Relaxed structures: P-3m1 La2O3(01-11) on P63/mmc MoTe2(0001)

3 cells of La2O3(01-11) on 8 of MoTe2(0001), with [1-101] along [5-4-10]; the film is strained by +4.3% and +1.8% in the plane and −3.8% along its normal. The learned potential PET-MAD placed the film on the substrate, for up to three pairs of terminations. DFT then relaxed up to 6 Å on each side of the interface, with the rest of the substrate held and the rest of the film rigid, and the same atoms of each slab alone.

The interface (42 La, 32 Mo, 63 O and 64 Te atoms), relaxed in r2SCAN+rVV10:
201
Lattice="-1.7729 9.2123 0 -8.8645 -3.0708 0 0 0 60.48" pbc="T T F"
Te -7.097 -2.047 7.077
Te -8.87 1.024 7.077
Te -5.324 1.024 7.077
Te -1.778 1.024 7.077
Te -7.097 4.094 7.077
Te -3.551 4.094 7.077
Te -5.324 7.165 7.077
Te -1.778 7.165 7.077
Mo -8.871 -1.023 8.866
Mo -5.326 -1.023 8.866
Mo -7.099 2.048 8.866
Mo -3.553 2.048 8.866
Mo -8.871 5.119 8.866
Mo -5.326 5.119 8.866
Mo -1.78 5.119 8.866
Mo -3.553 8.19 8.866
Te -7.098 -2.047 10.66
Te -8.87 1.024 10.66
Te -5.325 1.024 10.66
Te -1.779 1.024 10.66
Te -7.098 4.094 10.66
Te -3.552 4.094 10.66
Te -5.325 7.165 10.66
Te -1.779 7.165 10.66
Te -8.865 -1.024 14.138
Te -5.319 -1.024 14.138
Te -7.092 2.047 14.138
Te -3.546 2.047 14.138
Te -8.865 5.118 14.138
Te -5.319 5.118 14.138
Te -1.773 5.118 14.138
Te -3.546 8.189 14.138
Mo -7.092 -2.047 15.933
Mo -8.865 1.024 15.933
Mo -5.319 1.024 15.933
Mo -1.773 1.024 15.933
Mo -7.092 4.094 15.933
Mo -3.546 4.094 15.933
Mo -5.319 7.165 15.933
Mo -1.773 7.165 15.933
Te -8.865 -1.024 17.729
Te -5.319 -1.024 17.729
Te -7.092 2.047 17.729
Te -3.546 2.047 17.729
Te -8.865 5.118 17.729
Te -5.319 5.118 17.729
Te -1.773 5.118 17.729
Te -3.546 8.189 17.729
Te -7.092 -2.047 21.258
Te -8.865 1.024 21.258
Te -5.319 1.024 21.258
Te -1.773 1.024 21.258
Te -7.092 4.094 21.258
Te -3.546 4.094 21.258
Te -5.319 7.165 21.258
Te -1.773 7.165 21.258
Mo -8.865 -1.024 23.053
Mo -5.319 -1.024 23.053
Mo -7.092 2.047 23.053
Mo -3.546 2.047 23.053
Mo -8.865 5.118 23.053
Mo -5.319 5.118 23.053
Mo -1.773 5.118 23.053
Mo -3.546 8.189 23.053
Te -7.092 -2.047 24.848
Te -8.865 1.024 24.848
Te -5.319 1.024 24.848
Te -1.773 1.024 24.848
Te -7.092 4.094 24.848
Te -3.546 4.094 24.848
Te -5.319 7.165 24.848
Te -1.773 7.165 24.848
Te -8.846 -1.027 28.339
Te -5.306 -1.024 28.333
Te -7.069 2.041 28.337
Te -3.531 2.033 28.346
Te -8.861 5.095 28.329
Te -1.765 5.1 28.343
Te -3.537 8.191 28.329
Te -5.306 5.108 28.354
Mo -7.07 -2.07 30.117
Mo -8.835 1.029 30.13
Mo -5.306 1.018 30.143
Mo -1.755 1.014 30.137
Mo -7.098 4.077 30.136
Mo -3.528 4.068 30.145
Mo -5.307 7.18 30.125
Mo -1.783 7.157 30.123
Te -8.828 -1.023 31.9
Te -5.313 -1.038 31.929
Te -7.074 2.041 31.95
Te -3.52 2.024 31.946
Te -8.88 5.094 31.919
Te -5.31 5.117 31.886
Te -1.756 5.112 31.924
Te -3.537 8.19 31.94
O -0.89 1.574 34.807
O -4.412 3.641 34.77
O -7.912 5.718 34.809
La -7.387 -1.611 35.296
La -2.078 3.509 35.302
La -5.591 5.562 35.328
O -4.949 -0.605 35.743
O -8.536 1.429 35.724
O -3.211 6.535 35.742
La -1.92 -0.233 35.894
La -5.448 1.812 35.888
La -8.981 3.865 35.893
O -3.185 1.73 36.474
O -6.713 3.762 36.482
O -10.258 5.807 36.452
O -7.268 -1.034 37.531
O -1.944 4.082 37.554
O -5.483 6.139 37.586
La -4.929 -1.083 38.105
La -8.465 0.964 38.096
La -3.138 6.078 38.105
O -2.064 -0.45 38.368
O -5.631 1.567 38.366
O -9.177 3.624 38.353
La -8.292 -2.852 38.752
La -2.962 2.263 38.763
La -6.508 4.317 38.77
O -0.651 2.179 39.327
O -4.202 4.215 39.334
O -7.762 6.269 39.33
O -4.589 -0.568 40.423
O -8.134 1.479 40.423
O -2.816 6.597 40.423
La -2.266 -0.658 40.974
La -5.812 1.389 40.974
La -9.357 3.436 40.974
O -3.071 2.05 41.294
O -6.617 4.097 41.294
O -10.163 6.144 41.294
La -9.191 -0.353 41.612
La -3.872 4.765 41.612
La -7.418 6.812 41.612
O -6.872 -0.449 42.166
O -1.553 4.669 42.166
O -5.099 6.716 42.166
O -1.971 -0.129 43.276
O -5.517 1.918 43.276
O -9.063 3.965 43.276
La -3.194 1.828 43.826
La -6.74 3.876 43.826
La -10.286 5.923 43.826
O -9.318 -0.582 44.147
O -3.999 4.536 44.147
O -7.545 6.583 44.147
La -6.573 0.087 44.464
La -1.254 5.205 44.464
La -4.8 7.252 44.464
O -4.254 -0.01 45.019
O -7.8 2.037 45.019
O -2.481 7.155 45.019
O -8.218 -2.76 46.129
O -2.899 2.358 46.129
O -6.445 4.405 46.129
La -0.577 2.268 46.679
La -4.122 4.315 46.679
La -7.668 6.362 46.679
O -6.7 -0.143 47
O -1.382 4.975 47
O -4.928 7.023 47
La -3.956 0.526 47.317
La -7.501 2.573 47.317
La -2.183 7.691 47.317
O -1.637 0.43 47.872
O -5.183 2.477 47.872
O -8.728 4.524 47.872
O -9.148 -0.288 48.963
O -3.829 4.829 48.963
O -7.375 6.877 48.963
La -6.84 -0.383 49.504
La -1.522 4.736 49.504
La -5.068 6.783 49.504
O -4.107 0.258 49.906
O -7.653 2.305 49.906
O -2.334 7.423 49.906
La -1.347 0.94 50.193
La -4.893 2.988 50.193
La -8.439 5.035 50.193
O -7.883 -2.192 50.745
O -2.564 2.926 50.745
O -6.11 4.973 50.745
O -6.578 0.072 51.788
O -1.259 5.19 51.788
O -4.805 7.237 51.788
La -4.252 0.01 52.336
La -7.798 2.058 52.336
La -2.479 7.175 52.336
O -1.586 0.506 52.516
O -5.132 2.553 52.516
O -8.678 4.601 52.516
La -7.594 -1.678 52.985
La -2.275 3.44 52.985
La -5.821 5.487 52.985
O -5.297 -1.8 53.46
O -8.843 0.247 53.46
O -3.524 5.365 53.46

The strained slab of P-3m1 La2O3(01-11) alone (42 La and 63 O atoms), relaxed in r2SCAN+rVV10:
105
Lattice="-1.7729 9.2123 0 -8.8645 -3.0708 0 0 0 32" pbc="T T F"
O -0.852 1.552 6.648
O -4.399 3.599 6.647
O -7.944 5.646 6.648
La -7.383 -1.666 7.161
La -2.064 3.452 7.16
La -5.611 5.499 7.16
O -5.024 -0.626 7.586
O -8.576 1.423 7.585
O -3.253 6.54 7.586
La -1.89 -0.26 7.771
La -5.435 1.788 7.771
La -8.982 3.834 7.771
O -3.166 1.679 8.343
O -6.713 3.725 8.343
O -10.258 5.773 8.343
O -7.282 -1.069 9.413
O -1.964 4.048 9.414
O -5.51 6.094 9.414
La -4.944 -1.127 9.958
La -8.491 0.921 9.959
La -3.172 6.039 9.958
O -2.073 -0.514 10.239
O -5.618 1.535 10.238
O -9.165 3.581 10.238
La -2.982 2.228 10.632
La -6.528 4.274 10.632
La -10.074 6.322 10.632
O -0.676 2.134 11.189
O -4.222 4.181 11.19
O -7.768 6.228 11.189
O -4.613 -0.633 12.285
O -8.159 1.414 12.285
O -2.841 6.532 12.285
La -2.291 -0.723 12.835
La -5.836 1.324 12.835
La -9.382 3.371 12.835
O -3.096 1.984 13.156
O -6.642 4.032 13.156
O -10.187 6.079 13.156
La -9.215 -0.418 13.474
La -3.897 4.7 13.474
La -7.442 6.747 13.474
O -6.896 -0.514 14.028
O -1.578 4.604 14.028
O -5.123 6.651 14.028
O -1.996 -0.194 15.138
O -5.542 1.853 15.138
O -9.088 3.9 15.138
La -3.219 1.763 15.688
La -6.765 3.81 15.688
La -10.31 5.858 15.688
O -0.478 2.424 16.009
O -4.024 4.471 16.009
O -7.57 6.518 16.009
La -6.598 0.022 16.326
La -1.279 5.14 16.326
La -4.825 7.187 16.326
O -4.279 -0.075 16.881
O -7.825 1.972 16.881
O -2.506 7.09 16.881
O -8.243 -2.825 17.991
O -2.924 2.292 17.991
O -6.47 4.34 17.991
La -0.601 2.203 18.541
La -4.147 4.25 18.541
La -7.693 6.297 18.541
O -6.725 -0.208 18.861
O -1.406 4.91 18.861
O -4.952 6.958 18.861
La -3.98 0.461 19.179
La -7.526 2.508 19.179
La -2.207 7.626 19.179
O -1.661 0.364 19.733
O -5.207 2.412 19.733
O -8.753 4.459 19.733
O -9.172 -0.354 20.825
O -3.854 4.764 20.825
O -7.399 6.812 20.825
La -6.865 -0.448 21.366
La -1.546 4.67 21.366
La -5.092 6.718 21.366
O -4.132 0.193 21.768
O -7.678 2.24 21.768
O -2.359 7.358 21.768
La -1.372 0.875 22.055
La -4.918 2.922 22.055
La -8.463 4.97 22.055
O -7.908 -2.257 22.607
O -2.589 2.861 22.607
O -6.135 4.908 22.607
O -6.603 0.006 23.649
O -1.284 5.124 23.649
O -4.83 7.172 23.649
La -4.277 -0.055 24.198
La -7.823 1.993 24.198
La -2.504 7.11 24.198
O -1.611 0.441 24.378
O -5.157 2.488 24.378
O -8.703 4.535 24.378
La -7.619 -1.743 24.847
La -2.3 3.375 24.847
La -5.846 5.422 24.847
O -8.867 0.182 25.322
O -3.549 5.3 25.322
O -7.094 7.347 25.322
